Relaxed structures: amorphous Zr48Al31Hf21 oxynitride with 29% N

A learned potential made each cell by melting and quenching, and DFT then relaxed it at 0 K.

A cell of the glass, with its volume free (Al12Hf8N18O43Zr18), relaxed in r2SCAN+rVV10:
99
Lattice="10.7136 0 0 0 10.7136 0 0 0 10.7136" pbc="T T T"
N 4.267 5.158 0.005
Al 3.017 3.753 0.077
N 7.182 5.058 0.512
O 6.191 7.246 0.498
Zr 2.941 6.79 0.606
O 3.71 8.658 0.622
Al 8.058 6.641 0.886
N 3.22 2.171 1.132
O 7.302 9.505 1.169
Zr 3.088 10.648 1.223
N 5.223 0.181 1.261
Al 5.069 2.043 1.308
O 9.986 5.894 1.256
N 9.132 0.726 1.402
O 0.078 3.267 1.602
Al 0.796 4.923 1.828
Zr 5.433 8.717 1.812
Zr 5.572 5.197 1.919
O 1.556 6.739 2.033
O 10.639 9.107 2.162
O 2.502 4.526 2.406
O 4.221 6.739 2.417
O 8.4 7.568 2.373
O 1.545 0.492 2.471
O 5.191 3.32 2.535
Hf 8.717 9.695 2.571
Hf 10.271 1.736 2.834
Zr 10.4 7.248 2.902
O 3.936 9.673 3.111
Hf 2.874 2.746 3.195
O 6.815 5.852 3.296
O 0.319 5.275 3.567
Al 0.98 9.833 3.596
O 6.463 8.963 3.697
O 9.133 2.911 4.048
Zr 2.498 6.079 4.02
N 10.213 0.164 4.236
O 1.118 2.519 4.215
O 4.329 1.662 4.265
N 1.292 8.022 4.337
Hf 5.265 10.578 4.411
Zr 7.457 7.232 4.528
N 9.234 8.422 4.518
N 3.472 4.255 4.818
N 7.164 0.725 5.004
O 2.084 10.401 4.988
Al 7.823 2.454 5.161
Al 4.876 3.123 5.204
Zr 10.4 4.322 5.322
O 3.696 7.273 5.338
O 6.527 3.628 5.422
Al 2.766 8.818 5.512
N 9.052 5.94 5.678
Zr 8.783 10.185 5.694
Zr 0.878 1.082 5.841
N 1.299 5.615 5.931
O 6.179 6.343 5.969
Zr 0.059 7.442 6.036
O 4.49 9.712 6.039
O 8.712 3.347 6.582
Zr 2.617 4.237 6.744
Al 4.609 6.697 6.709
O 7.356 8.902 6.673
O 9.734 0.953 6.771
O 4.276 2.637 6.797
Hf 7.493 5.062 6.838
N 0.815 3.026 6.872
O 1.883 8.381 7.015
O 10.025 9.145 7.089
O 1.668 0.373 7.654
O 4.046 5.372 7.717
Hf 5.733 9.498 7.689
Hf 9.93 2.51 8.072
O 10.404 7.035 8.142
O 4.96 7.736 8.166
O 7.51 6.54 8.293
N 6.507 4.106 8.538
Zr 8.656 8.284 8.503
O 5.476 0.565 8.626
Zr 5.072 2.546 8.642
Zr 1.137 9.182 8.691
Al 2.003 1.285 9.132
O 3.078 2.75 9.198
O 7.109 9.426 9.226
N 9.66 4.18 9.424
O 8.474 1.462 9.486
Zr 5.767 5.991 9.497
O 10.069 9.759 9.584
N 0.395 1.79 9.769
Zr 10.62 6.125 9.902
O 1.531 7.57 9.979
O 2.321 10.477 10.008
Hf 7.707 3.536 10.091
O 8.983 7.382 10.298
Al 9.848 0.6 10.401
Zr 6.881 0.308 10.547
N 6.118 2.314 10.582
Al 0.221 3.388 10.56
N 1.455 4.773 10.674

A cell of the glass, with its volume free (Al12Hf8N18O45Zr19), relaxed in r2SCAN+rVV10:
102
Lattice="10.7269 0 0 0 10.7269 0 0 0 10.7269" pbc="T T T"
Al 1.943 9.495 0.069
O 3.519 10.419 0.2
N 1.247 2.973 0.265
O 6.631 3.544 0.31
Hf 9.457 7.143 0.284
O 5.792 1.14 0.354
N 9.042 1.378 0.387
O 4.989 7.981 0.649
O 4.196 3.023 0.716
O 0.073 5.887 0.983
O 0.919 10.7 0.989
O 7.04 9.798 1.069
Zr 6.038 5.215 1.231
Zr 8.456 3.301 1.267
Zr 2.745 4.07 1.429
Zr 4.192 0.956 1.57
O 3.97 5.903 1.58
O 2.156 8.381 1.577
N 7.94 5.421 1.835
Zr 0.448 1.718 1.926
N 9.105 8.059 2.132
Zr 0.214 9.07 2.292
O 10.13 3.473 2.366
Al 7.544 8.984 2.535
O 2.408 1.975 2.563
Zr 3.906 8.011 2.598
O 10.059 0.136 2.843
O 3.783 10.052 2.933
O 5.474 4.16 3.032
Al 8.894 6.422 3.055
O 6.07 8.062 3.084
O 7.827 2.329 3.225
O 5.417 1.175 3.344
O 2.646 4.302 3.541
O 10.378 5.666 3.632
Al 6.183 2.711 3.81
O 7.91 9.858 4.071
O 0.14 2.212 4.249
Al 10.189 3.967 4.175
N 0.497 8.389 4.208
Hf 8.904 0.895 4.329
N 3.258 6.935 4.342
Al 4.487 0.031 4.406
O 8.2 7.188 4.495
Zr 4.386 4.999 4.638
Zr 2.094 2.657 4.772
Hf 1.126 6.553 4.761
O 3.564 1.341 5.106
Zr 6.517 8.003 5.175
O 8.841 3.983 5.304
O 4.878 9.255 5.263
O 0.721 4.421 5.537
Zr 9.576 8.668 5.461
N 5.911 3.313 5.567
O 10.178 10.675 5.553
O 5.461 6.384 5.911
O 7.818 1.274 6.122
N 3.32 4.051 6.125
O 10.081 6.76 6.118
Al 7.617 3.061 6.192
Zr 3.546 7.822 6.414
N 7.593 8.961 6.687
O 1.9 1.892 6.863
Al 1.854 4.776 6.907
N 1.884 6.608 6.854
Zr 4.352 2.383 6.963
Zr 0.827 0.053 7.08
O 5.114 0.444 7.141
N 2.566 9.46 7.105
Zr 9.56 5.181 7.236
O 7.73 6.191 7.604
N 10.314 9.047 7.577
Hf 7.003 0.028 7.67
O 8.306 3.579 7.734
Hf 5.881 5.517 7.95
O 4.379 6.875 8.137
O 0.829 4.128 8.192
O 5.437 3.63 8.371
Zr 0.963 7.846 8.423
Zr 8.528 8.143 8.353
N 10.288 1.421 8.456
Hf 3.735 10.421 8.747
N 10.129 6.401 8.94
N 3.773 1.812 8.969
O 7.136 1.65 9.083
Zr 1.655 2.119 9.062
Al 8.832 2.45 9.059
O 5.595 9.555 9.101
N 1.563 0.004 9.194
N 8.183 10.007 9.318
O 2.691 8.33 9.595
Al 5.434 2.556 9.926
Hf 10.145 10.661 9.909
O 5.592 5.712 9.96
O 9.295 3.846 10.134
Hf 0.388 4.761 10.156
Zr 3.822 6.752 10.205
O 7.585 7.516 10.159
O 2.414 5.311 10.319
N 0.054 8.623 10.499
Al 6.343 8.755 10.513
Al 7.429 0.499 10.679

A cell of the glass, with its volume free (Al12Hf8N18O45Zr19), relaxed in r2SCAN+rVV10:
102
Lattice="10.6929 0 0 0 10.6929 0 0 0 10.6929" pbc="T T T"
N 0.325 7.897 0.006
Hf 8.425 1.033 0.139
Zr 8.198 4.316 0.103
O 4.875 8.244 0.088
O 4.867 3.501 0.323
Al 6.054 6.998 0.475
O 4.007 1.188 0.565
Zr 2.685 3.062 0.598
O 4.021 5.886 0.739
Zr 2.027 6.655 0.733
Hf 9.112 8.189 0.922
Zr 6.137 9.811 0.931
N 1.34 4.791 1.029
O 8.784 6.136 0.953
N 9.049 2.806 1.321
O 6.342 1.494 1.598
O 1.268 2.086 1.736
N 8.02 10.082 1.673
O 0.003 10.348 1.655
Zr 0.046 3.769 2.263
N 6.214 6.989 2.314
O 1.942 7.91 2.33
O 4.644 9.893 2.292
N 7.038 4.27 2.398
Hf 5.115 4.902 2.352
N 3.661 3.269 2.627
Zr 4.425 1.314 2.775
Al 3.132 9.182 2.889
Hf 8.12 5.949 3.026
N 9.181 7.872 2.95
Hf 7.641 2.443 3.084
Zr 0.773 0.767 3.248
N 10.01 5.282 3.514
Zr 8.78 9.845 3.588
N 2.757 0.144 3.692
N 9.437 1.289 3.75
Zr 0.283 7.132 3.778
O 5.991 1.651 4.126
O 0.962 3.005 4.132
O 3.845 8.129 4.068
O 0.21 9.487 4.087
Zr 5.844 7.702 4.208
N 4.668 5.338 4.331
O 1.902 5.914 4.316
Zr 2.944 4.022 4.521
O 6.868 9.458 4.498
O 8.049 3.187 5.007
N 7.34 6.41 5.025
Zr 9.933 2.641 5.338
N 3.64 2.235 5.563
Zr 3.07 7.01 5.572
Zr 3.068 0.088 5.831
Al 5.538 1.824 5.835
O 10.474 7.403 5.784
O 0.757 0.76 5.878
O 8.843 9.99 5.872
O 2.193 8.825 6.083
O 4.967 7.359 6.219
Zr 0.056 9.481 6.163
Al 7.082 10.168 6.154
O 5.082 10.67 6.152
O 9.919 4.576 6.428
Zr 8.771 6.236 6.427
Zr 5.56 5.406 6.453
N 3.235 5.007 6.597
O 5.639 3.314 6.903
O 6.901 1.163 6.996
O 9.496 2.058 7.261
Zr 3.408 2.911 7.532
O 7.378 5.142 7.478
O 1.258 3.151 7.62
O 2.624 0.919 7.677
O 6.895 9.384 7.742
Zr 7.735 3.089 7.8
Al 0.059 4.387 7.977
Hf 0.563 1.269 8.058
O 1.014 5.835 8.198
O 9.061 7.573 8.158
N 0.52 9.736 8.239
Al 5.798 0.122 8.293
Al 2.879 5.67 8.327
O 4.741 5.824 8.476
Hf 0.363 7.717 8.739
O 4.291 9.909 8.651
O 4.672 1.716 8.852
Al 7.995 8.814 8.971
O 9.415 4.256 9.1
O 2.618 7.263 9.266
O 3.08 4.209 9.395
Al 3.34 0.546 9.56
Al 3.678 8.632 9.621
N 7.286 2.691 9.73
O 10.112 1.205 9.753
O 1.827 1.482 9.884
N 6.561 0.231 9.997
Al 4.783 4.931 10
O 9.166 9.683 10.03
O 2.559 9.744 10.44
Al 5.651 1.947 10.521
O 6.426 5.456 10.462
O 7.318 8.095 10.481
Hf 0.589 10.274 10.48

A cell of the glass, with its volume free (Al12Hf8N18O43Zr18), relaxed in r2SCAN+rVV10:
99
Lattice="10.5931 0 0 0 10.5931 0 0 0 10.5931" pbc="T T T"
Hf 8.883 1.015 0.023
Zr 0.392 3.486 0.149
Hf 3.184 0.721 0.208
O 10.163 5.306 0.411
Zr 6.32 3.356 0.638
O 4.583 4.486 0.793
O 0.184 7.971 1.003
O 4.592 2.142 1.129
Al 3.21 3.409 1.166
O 1.943 4.725 1.221
Zr 3.757 6.323 1.194
N 7.61 7.43 1.196
Zr 6 8.93 1.214
O 1.575 10.54 1.194
N 4.173 8.235 1.335
Al 0.807 6.255 1.374
O 8.537 10.193 1.435
N 9.938 2.342 1.45
N 7.734 4.613 1.517
O 3.997 0.005 1.868
N 7.04 1.977 2.339
Zr 9.241 8.428 2.252
O 2.332 2.474 2.439
Al 7.052 6.1 2.39
Al 8.477 3.119 2.47
Zr 2.63 9.081 2.513
Al 5.266 1.158 2.562
O 2.137 6.934 2.559
O 5.317 6.251 2.683
Zr 0.679 0.966 2.788
O 6.16 10.148 2.927
O 10.397 6.172 3.118
Al 7.771 0.322 3.286
N 0.536 9.506 3.267
O 9.458 0.998 3.764
N 8.439 9.173 3.981
N 7.615 6.32 4.099
O 8.856 3.595 4.165
Al 1.483 6.316 4.167
N 4.608 1.472 4.295
Hf 3.025 2.9 4.326
Al 9.179 5.393 4.256
O 3.47 9.221 4.284
N 4.662 4.129 4.382
O 1.63 1.231 4.587
O 1.46 4.57 4.61
Zr 5.305 6.019 4.774
O 7.242 0.99 4.983
O 3.267 6.556 4.951
Al 7.571 7.932 5.014
Hf 10.167 9.358 5.096
O 5.825 8.202 5.177
Zr 6.004 2.834 5.317
Zr 5.115 10.248 5.311
N 0.801 7.65 5.435
Hf 9.147 1.803 5.579
O 9.667 5.46 5.963
Zr 2.722 8.211 5.981
Al 1.795 0.812 6.347
O 2.331 2.884 6.323
Al 0.95 4.175 6.263
N 10.448 0.363 6.49
N 6.5 5.07 6.499
N 8.714 8.184 6.493
O 10.164 3.15 6.669
N 3.325 10.169 6.682
N 5.076 2.242 6.993
O 7.714 2.444 6.956
Zr 8.335 4.382 7.329
Zr 10.313 7.003 7.295
N 6.108 9.976 7.29
O 1.317 5.354 7.526
O 4.032 7.475 7.501
O 1.503 7.968 8.043
O 1.703 1.308 8.105
Zr 3.406 2.594 8.088
Zr 6.439 1.213 8.229
Zr 7.837 8.893 8.213
Al 10.529 1.031 8.285
O 3.796 4.568 8.364
Zr 5.691 5.649 8.388
Zr 4.422 9.383 8.428
O 8.413 0.267 8.636
O 9.352 5.593 8.553
Hf 2.707 6.329 8.674
O 7.05 7.129 8.916
O 9.683 8.151 9.037
O 4.442 1.015 9.147
O 9.968 2.456 9.307
N 7 4.479 9.381
O 2.816 9.602 9.723
O 10.57 0.014 9.782
O 4.413 6.605 9.818
Hf 0.868 8.81 9.898
O 6.014 9.577 9.917
O 7.107 1.822 10.117
O 2.394 2.633 10.308
Hf 8.259 5.925 10.299
O 1.891 6.809 10.424

A cell of the glass, with its volume free (Al12Hf8N18O45Zr19), relaxed in r2SCAN+rVV10:
102
Lattice="10.6866 0 0 0 10.6866 0 0 0 10.6866" pbc="T T T"
Zr 1.815 5.512 0.1
Hf 7.402 10.252 0.089
Zr 2.773 2.505 0.312
N 3.539 0.535 0.438
N 7.204 3.802 0.436
Zr 10.067 7.956 0.542
Hf 10.142 2.135 0.661
O 3.571 6.15 0.765
N 4.457 3.728 1.045
O 1.252 3.64 1.295
Zr 8.594 5.03 1.319
O 0.378 6.207 1.356
N 8.532 9.007 1.369
O 5.985 9.596 1.532
Zr 1.605 10.593 1.489
Hf 6.025 2.517 1.563
O 6.385 5.921 1.69
Al 4.525 10.549 1.822
O 9.543 3.39 2.281
N 0.005 0.958 2.375
O 2.463 1.748 2.529
Zr 6.889 7.91 2.53
O 0.292 8.734 2.496
O 3.152 9.637 2.486
Zr 4.296 5.647 2.587
O 7.903 1.073 2.656
O 4.815 7.58 2.761
N 8.838 6.454 2.912
Hf 9.42 10.077 2.944
N 5.119 1.201 2.97
Zr 0.858 2.884 3.285
O 7.313 3.955 3.348
Zr 0.257 6.684 3.375
Al 8.425 2.537 3.55
O 2.582 6.847 3.6
Al 3.533 8.439 3.714
N 3.374 4.189 3.799
O 0.772 4.817 3.907
N 7.771 9.207 3.923
Al 7.72 5.55 4.109
Zr 3.678 2.209 4.214
Zr 6.521 0.21 4.254
O 6.529 6.751 4.505
O 9.83 2.709 4.718
O 4.994 9.103 4.683
O 2.616 9.393 5.12
N 10.023 10.111 5.144
O 1.839 1.917 5.178
N 7.564 1.824 5.264
Zr 2.39 5.303 5.282
O 8.814 5.137 5.449
O 4.933 0.899 5.535
N 0.625 6.918 5.51
Al 8.455 9.134 5.62
Al 5.521 7.615 5.766
O 4.164 6.266 5.857
Al 8.236 3.52 5.958
Zr 0.883 8.933 5.98
Al 4.026 10.049 6.077
Zr 9.956 1.253 6.159
O 6.593 4.002 6.227
O 6.958 9.802 6.248
Al 5.863 2.298 6.334
Al 9.798 6.319 6.322
N 4.133 3.29 6.394
O 8.907 7.813 6.678
O 1.375 4.204 6.802
O 4.546 8.626 7.004
Hf 5.146 4.99 7.227
Hf 2.588 2.341 7.349
O 6.367 6.852 7.284
O 3.395 0.433 7.429
O 8.984 3.005 7.46
O 8.952 0.207 7.617
Al 7.192 10.627 7.74
O 0.515 1.746 7.779
O 6.355 1.515 7.884
N 0.968 9.432 7.888
O 9.676 5.705 7.973
Hf 10.645 3.938 8.314
Zr 8.2 7.169 8.706
O 6.245 4.187 8.793
Zr 5.042 7.912 8.801
O 4.284 5.911 8.879
Hf 10.52 0.032 9.105
O 3.641 2.318 9.111
N 6.339 9.668 9.073
Zr 4.512 0.434 9.329
Al 1.82 8.605 9.259
O 1.683 3.984 9.449
O 9.138 8.808 9.445
Zr 7.558 2.643 9.451
O 3.509 9.009 9.505
O 1.245 6.994 9.623
O 6.537 6.984 9.91
O 9.593 3.696 10.068
N 8.873 0.975 10.208
N 1.012 1.244 10.456
Zr 5.553 5.138 10.505
O 8.961 6.376 10.479
N 6.192 1.335 10.606
O 0.825 9.366 10.597

A cell of the glass, with its volume free (Al12Hf8N18O43Zr18), relaxed in r2SCAN+rVV10:
99
Lattice="10.6728 0 0 0 10.6728 0 0 0 10.6728" pbc="T T T"
Al 3.623 1.567 0.23
O 2.337 9.496 0.447
N 8.268 6.922 0.45
O 8.812 9.423 0.627
O 6.278 4.795 0.663
O 4.395 7.339 0.707
O 3.346 3.308 0.815
Al 9.101 0.444 0.875
Zr 4.317 5.176 0.887
O 0.467 7.858 0.897
O 4.958 0.714 1.007
Al 1.666 3.915 1.093
N 2.036 5.703 1.075
O 2.469 1.119 1.729
Zr 8.322 4.778 1.844
O 10.421 0.608 2.02
N 6.45 8.922 1.963
O 7.882 0.925 2.1
Zr 8.603 7.864 2.263
Hf 1.483 10.125 2.26
Zr 5.926 0.275 2.573
O 1.165 3.424 2.631
Hf 1.092 6.769 2.667
Hf 4.697 7.93 2.651
O 4.23 5.868 2.846
N 9.863 5.939 2.778
O 2.606 8.306 2.778
O 7.237 6.21 2.857
N 9.067 3.278 2.98
Al 9.258 1.457 3.201
O 10.588 8.635 3.216
O 4.637 1.826 3.497
Zr 2.539 2.217 3.554
O 4.642 9.651 3.926
Zr 10.392 4.278 4.132
N 1.884 0.364 4.216
O 1.729 5.758 4.322
O 8.166 8.093 4.317
O 5.381 7.321 4.54
O 6.699 0.209 4.704
N 9.621 0.534 4.769
O 5.908 4.785 4.823
Hf 5.563 2.855 4.937
Zr 3.836 5.869 4.895
Zr 7.458 6.052 4.887
O 3.455 3.777 5.016
O 7.559 2.486 5.138
N 0.957 2.869 5.127
Zr 9.97 9.015 5.114
Zr 6.401 8.963 5.253
Al 0.542 1.136 5.523
Zr 3.142 9.846 5.509
Al 8.051 0.751 5.727
N 8.921 4.826 5.735
O 1.147 9.336 6.01
O 3.09 7.636 6.076
Al 1.987 3.9 6.172
O 8.326 9.563 6.41
O 6.985 7.25 6.56
N 10.043 7.439 6.558
O 5.201 9.275 6.825
N 3.439 0.535 6.949
N 5.565 2.564 6.88
O 4.403 5.588 6.891
Hf 7.831 3.243 7.031
O 1.107 5.344 7.03
Al 9.891 5.533 7.16
Hf 1.299 7.803 7.339
N 0.461 1.101 7.387
Al 8.408 7.922 7.403
N 7.917 1.247 7.528
N 2.62 3.334 7.792
Zr 4.602 7.433 7.814
Zr 5.347 0.727 7.932
Al 2.195 1.543 7.897
O 9.616 3.825 8.115
Hf 4.665 3.856 8.217
Zr 9.625 0.196 8.312
O 6.704 4.42 8.27
O 8.902 6.387 8.499
N 3.003 8.368 8.71
O 8.36 8.898 8.902
N 0.398 9.278 8.866
Hf 1.798 4.798 9.007
O 0.879 6.634 9.196
O 6.116 7.213 9.242
O 4.714 2.141 9.373
Al 2.063 9.897 9.417
O 5.905 10.144 9.432
N 3.678 5.441 9.473
O 2.461 0.933 9.578
Al 9.807 3.119 9.729
Zr 7.374 5.618 9.752
Zr 9.925 7.821 9.946
O 9.475 1.372 10.075
O 0.776 3.536 10.277
Zr 6.789 8.772 10.463
O 8.724 4.138 10.618
Zr 2.458 7.468 10.625
